Relaxed structures: R-3c AlF3(01-12) on Pbcn MgNb2O6(010)

3 cells of AlF3(01-12) on 1 of MgNb2O6(010), with [01-1-1] along [001]; the film is strained by +0.4% and −1.6% in the plane and −0.3% along its normal. The learned potential PET-MAD placed the film on the substrate, for up to three pairs of terminations. DFT then relaxed up to 6 Å on each side of the interface, with the rest of the substrate held and the rest of the film rigid, and the same atoms of each slab alone.

The interface (36 Al, 108 F, 14 Mg, 28 Nb and 84 O atoms), relaxed in r2SCAN+rVV10:
270
Lattice="5.0143 0 0 0 14.1566 0 0 0 53.76" pbc="T T F"
O 0.018 1.332 6.573
O 2.479 12.821 6.575
O 2.7 3.507 6.713
O 4.681 5.862 6.739
O 2.834 8.294 6.734
O 4.818 10.651 6.715
Mg 1.251 7.076 7.244
Nb 1.281 2.305 7.381
Nb 1.22 11.848 7.389
Nb 3.724 4.78 7.802
Nb 3.792 9.37 7.799
Mg 3.756 14.154 7.814
O 2.195 1.081 8.349
O 0.283 3.611 8.33
O 2.144 5.727 8.325
O 0.36 8.429 8.322
O 2.223 10.541 8.331
O 0.307 13.076 8.354
O 4.62 1.171 9.541
O 4.645 5.752 9.501
O 2.875 8.401 9.498
O 2.895 12.981 9.537
O 2.84 3.604 9.6
O 4.681 10.553 9.601
Mg 1.252 0 9.877
Nb 1.215 4.846 10.009
Nb 1.291 9.312 10.008
Nb 3.757 2.258 10.694
Nb 3.764 11.9 10.692
Mg 3.76 7.078 10.811
O 0.381 3.473 11.087
O 2.065 5.968 11.13
O 0.443 8.188 11.13
O 2.128 10.684 11.086
O 2.158 1.335 11.176
O 0.349 12.822 11.177
O 4.654 1.344 12.362
O 4.572 5.958 12.407
O 2.949 8.199 12.407
O 2.867 12.812 12.362
O 2.911 3.456 12.464
O 4.611 10.701 12.464
Mg 1.254 7.078 12.7
Nb 1.264 2.256 12.811
Nb 1.244 11.901 12.811
Nb 3.771 4.822 13.556
Nb 3.751 9.334 13.556
Mg 3.761 0 13.667
O 0.403 3.622 13.903
O 2.104 10.534 13.903
O 2.065 1.121 13.96
O 2.147 5.734 14.005
O 0.36 8.423 14.005
O 0.442 13.036 13.96
O 4.572 1.121 15.249
O 4.654 5.734 15.204
O 2.867 8.423 15.204
O 2.949 13.036 15.249
O 2.911 3.622 15.307
O 4.611 10.534 15.307
Mg 1.254 0 15.542
Nb 1.264 4.822 15.653
Nb 1.244 9.334 15.653
Nb 3.771 2.256 16.399
Nb 3.751 11.901 16.399
Mg 3.761 7.078 16.509
O 0.403 3.456 16.745
O 2.104 10.701 16.745
O 2.147 1.344 16.847
O 2.065 5.958 16.802
O 0.442 8.199 16.802
O 0.36 12.812 16.847
O 4.654 1.344 18.047
O 2.867 12.812 18.047
O 2.911 3.456 18.149
O 4.572 5.958 18.091
O 2.949 8.199 18.091
O 4.611 10.701 18.149
Mg 1.254 7.078 18.385
Nb 1.264 2.256 18.495
Nb 1.244 11.901 18.495
Nb 3.771 4.822 19.241
Nb 3.751 9.334 19.241
Mg 3.761 0 19.351
O 2.065 1.121 19.644
O 0.403 3.622 19.587
O 2.104 10.534 19.587
O 0.442 13.036 19.644
O 2.147 5.734 19.689
O 0.36 8.423 19.689
O 4.604 1.135 20.898
O 4.632 5.721 20.908
O 2.833 8.407 20.887
O 4.645 10.553 20.939
O 2.98 13.056 20.936
O 2.913 3.625 21.006
Mg 1.283 0 21.224
Nb 1.249 4.813 21.341
Nb 1.24 9.349 21.348
Nb 3.827 2.262 22.059
Nb 3.849 11.947 22.063
Mg 3.655 7.025 22.246
O 0.416 3.456 22.429
O 0.312 8.218 22.443
O 2.208 10.669 22.433
O 2.218 1.314 22.529
O 0.44 12.817 22.519
O 1.952 5.932 22.577
O 4.756 1.292 23.659
O 4.77 10.657 23.659
O 2.777 8.167 23.81
O 2.986 12.773 23.771
O 2.944 3.403 23.851
O 4.432 5.932 23.884
Mg 1.038 7.174 24.004
Nb 1.387 2.12 24.216
Nb 1.385 11.796 24.221
Nb 3.81 9.398 24.689
Mg 3.961 0.004 24.926
Nb 3.939 4.572 25.006
O 2.225 1.014 25.334
O 0.396 3.445 25.266
O 0.078 8.334 25.333
O 2.264 10.497 25.35
O 0.48 12.902 25.272
O 2.608 4.736 26.305
F 4.672 1.063 26.497
F 4.908 5.9 26.466
F 4.619 10.595 26.467
F 1.328 7.497 27.737
F 3.739 12.63 27.715
F 1.349 2.695 27.759
F 3.873 3.153 27.821
F 3.776 7.939 27.755
F 1.301 12.164 27.773
Al 2.392 4.168 28.014
Al 4.875 1.736 28.083
Al 4.882 6.463 28.11
Al 4.821 11.18 28.066
Al 2.341 8.771 28.355
Al 2.332 13.485 28.354
F 0.892 0.293 28.508
F 3.326 0.757 28.541
F 0.943 5.095 28.539
F 0.894 9.774 28.479
F 3.314 10.229 28.549
F 3.43 5.566 28.594
F 2.482 3.625 29.841
F 4.929 11.675 29.839
F 4.979 2.164 29.858
F 4.989 7.026 29.868
F 2.448 8.211 29.981
F 2.462 12.896 29.974
F 4.072 0.266 31.25
F 1.569 0.766 31.236
F 4.094 5.021 31.228
F 1.584 5.555 31.244
F 4.055 9.719 31.229
F 1.566 10.228 31.223
Al 0.075 1.728 31.591
Al 2.585 4.095 31.563
Al 0.077 6.448 31.599
Al 0.062 11.152 31.594
Al 2.572 8.79 31.669
Al 2.581 13.511 31.663
F 3.596 2.654 31.958
F 1.097 3.154 31.967
F 3.595 7.368 32.009
F 1.066 7.896 32.026
F 3.592 12.069 32.02
F 1.071 12.581 31.994
F 0.175 1.221 33.341
F 2.703 4.601 33.341
F 0.175 5.939 33.341
F 2.703 9.32 33.341
F 0.175 10.658 33.341
F 2.703 14.039 33.341
F 1.782 2.654 34.691
F 4.293 3.17 34.701
F 1.782 7.373 34.691
F 4.293 7.889 34.701
F 1.782 12.092 34.691
F 4.293 12.608 34.701
Al 0.285 1.73 35.065
Al 2.793 4.09 35.065
Al 0.285 6.449 35.065
Al 2.793 8.809 35.065
Al 0.285 11.168 35.065
Al 2.793 13.528 35.065
F 1.292 0.291 35.427
F 3.801 0.808 35.438
F 1.292 5.01 35.427
F 3.801 5.527 35.438
F 1.292 9.729 35.427
F 3.801 10.245 35.438
F 0.394 2.241 36.789
F 2.88 3.58 36.789
F 0.394 6.96 36.789
F 2.88 8.299 36.789
F 0.394 11.679 36.789
F 2.88 13.018 36.789
F 4.488 0.295 38.139
F 1.984 0.811 38.149
F 4.488 5.013 38.139
F 1.984 5.53 38.149
F 4.488 9.732 38.139
F 1.984 10.248 38.149
Al 0.484 1.73 38.513
Al 2.99 4.09 38.513
Al 0.484 6.449 38.513
Al 2.99 8.809 38.513
Al 0.484 11.168 38.513
Al 2.99 13.527 38.513
F 3.997 2.651 38.875
F 1.493 3.167 38.886
F 3.997 7.369 38.875
F 1.493 7.886 38.886
F 3.997 12.088 38.875
F 1.493 12.605 38.886
F 0.572 1.221 40.237
F 3.1 4.601 40.237
F 0.572 5.939 40.237
F 3.1 9.32 40.237
F 0.572 10.658 40.237
F 3.1 14.039 40.237
F 2.179 2.654 41.587
F 4.69 3.17 41.597
F 2.179 7.373 41.587
F 4.69 7.889 41.597
F 2.179 12.092 41.587
F 4.69 12.608 41.597
Al 0.683 1.726 41.928
Al 0.683 6.445 41.928
Al 0.683 11.164 41.928
Al 3.195 4.082 42.008
Al 3.195 8.8 42.008
Al 3.195 13.519 42.008
F 1.694 0.299 42.346
F 1.694 5.018 42.346
F 1.694 9.737 42.346
F 4.207 0.81 42.352
F 4.207 5.529 42.352
F 4.207 10.248 42.352
F 0.801 2.303 43.621
F 0.801 7.022 43.621
F 0.801 11.741 43.621
F 3.299 3.593 43.761
F 3.299 8.312 43.761
F 3.299 13.03 43.761
F 4.926 0.282 45.077
F 2.309 0.727 45.114
F 4.926 5.001 45.077
F 2.309 5.446 45.114
F 4.926 9.719 45.077
F 2.309 10.165 45.114
Al 0.882 1.741 45.257
Al 0.882 6.459 45.257
Al 0.882 11.178 45.257
Al 3.412 4.059 45.606
Al 3.412 8.778 45.606
Al 3.412 13.497 45.606
F 4.473 2.584 45.835
F 4.473 7.303 45.835
F 4.473 12.022 45.835
F 1.92 3.014 45.888
F 1.92 7.733 45.888
F 1.92 12.452 45.888
F 3.544 4.61 47.179
F 3.544 9.329 47.179
F 3.544 14.048 47.179

The strained slab of R-3c AlF3(01-12) alone (36 Al and 108 F atoms), relaxed in r2SCAN+rVV10:
144
Lattice="5.0143 0 0 0 14.1566 0 0 0 34.56" pbc="T T F"
F 4.774 1.181 6.91
F 4.772 5.899 6.915
F 4.772 10.617 6.911
F 1.348 2.781 8.192
F 3.795 3.195 8.24
F 1.339 7.507 8.196
F 3.8 7.921 8.245
F 1.343 12.225 8.192
F 3.8 12.637 8.242
Al 4.874 1.732 8.476
Al 4.871 6.453 8.48
Al 4.874 11.171 8.476
Al 2.383 4.054 8.811
Al 2.383 8.773 8.813
Al 2.385 13.492 8.812
F 0.961 0.347 8.984
F 3.364 0.786 8.999
F 0.962 5.069 8.983
F 3.359 5.506 8.997
F 0.958 9.783 8.984
F 3.366 10.222 8.998
F 4.975 2.198 10.312
F 4.981 6.925 10.314
F 4.976 11.636 10.312
F 2.47 3.488 10.446
F 2.471 8.207 10.448
F 2.473 12.928 10.447
F 4.072 0.263 11.714
F 1.571 0.77 11.727
F 4.073 4.983 11.716
F 1.573 5.491 11.729
F 4.071 9.704 11.712
F 1.574 10.209 11.725
Al 0.071 1.708 12.059
Al 2.584 4.064 12.142
Al 0.072 6.428 12.059
Al 2.585 8.783 12.142
Al 0.073 11.146 12.059
Al 2.585 13.501 12.142
F 3.595 2.624 12.482
F 1.081 3.139 12.484
F 3.597 7.343 12.485
F 1.081 7.859 12.484
F 3.598 12.062 12.483
F 1.08 12.578 12.483
F 0.178 1.215 13.829
F 2.706 4.595 13.829
F 0.178 5.934 13.829
F 2.706 9.314 13.829
F 0.178 10.653 13.829
F 2.706 14.033 13.829
F 1.786 2.649 15.18
F 4.297 3.165 15.19
F 1.786 7.367 15.18
F 4.297 7.883 15.19
F 1.786 12.086 15.18
F 4.297 12.602 15.19
Al 0.288 1.725 15.553
Al 2.796 4.084 15.553
Al 0.288 6.444 15.553
Al 2.796 8.803 15.553
Al 0.288 11.163 15.553
Al 2.796 13.522 15.553
F 1.295 0.286 15.916
F 3.805 0.802 15.927
F 1.295 5.004 15.916
F 3.805 5.521 15.927
F 1.295 9.723 15.916
F 3.805 10.24 15.927
F 0.398 2.236 17.277
F 2.884 3.575 17.277
F 0.398 6.955 17.277
F 2.884 8.293 17.277
F 0.398 11.674 17.277
F 2.884 13.012 17.277
F 4.492 0.289 18.628
F 1.988 0.805 18.638
F 4.492 5.008 18.628
F 1.988 5.524 18.638
F 4.492 9.727 18.628
F 1.988 10.243 18.638
Al 0.487 1.725 19.001
Al 2.994 4.084 19.001
Al 0.487 6.444 19.001
Al 2.994 8.803 19.001
Al 0.487 11.163 19.001
Al 2.994 13.522 19.001
F 4.001 2.645 19.364
F 1.496 3.162 19.374
F 4.001 7.364 19.364
F 1.496 7.88 19.374
F 4.001 12.083 19.364
F 1.496 12.599 19.374
F 0.575 1.215 20.726
F 3.103 4.595 20.725
F 0.575 5.934 20.726
F 3.103 9.314 20.725
F 0.575 10.653 20.726
F 3.103 14.033 20.725
F 2.183 2.649 22.076
F 4.694 3.165 22.086
F 2.183 7.367 22.076
F 4.694 7.883 22.086
F 2.183 12.086 22.076
F 4.694 12.602 22.086
Al 0.686 1.721 22.416
Al 0.686 6.439 22.416
Al 0.686 11.158 22.416
Al 3.198 4.076 22.496
Al 3.198 8.795 22.496
Al 3.198 13.514 22.496
F 1.698 0.294 22.834
F 4.21 0.805 22.84
F 1.698 5.013 22.834
F 4.21 5.524 22.84
F 1.698 9.731 22.834
F 4.21 10.243 22.84
F 0.805 2.298 24.11
F 0.805 7.017 24.11
F 0.805 11.735 24.11
F 3.302 3.587 24.249
F 3.302 8.306 24.249
F 3.302 13.025 24.249
F 4.93 0.276 25.565
F 2.313 0.722 25.602
F 4.93 4.995 25.565
F 2.313 5.441 25.602
F 4.93 9.714 25.565
F 2.313 10.159 25.602
Al 0.886 1.735 25.746
Al 0.886 6.454 25.746
Al 0.886 11.173 25.746
Al 3.416 4.054 26.095
Al 3.416 8.773 26.095
Al 3.416 13.492 26.095
F 4.477 2.579 26.323
F 4.477 7.297 26.323
F 4.477 12.016 26.323
F 1.924 3.009 26.376
F 1.924 7.728 26.376
F 1.924 12.446 26.376
F 3.548 4.604 27.667
F 3.548 9.323 27.667
F 3.548 14.042 27.667
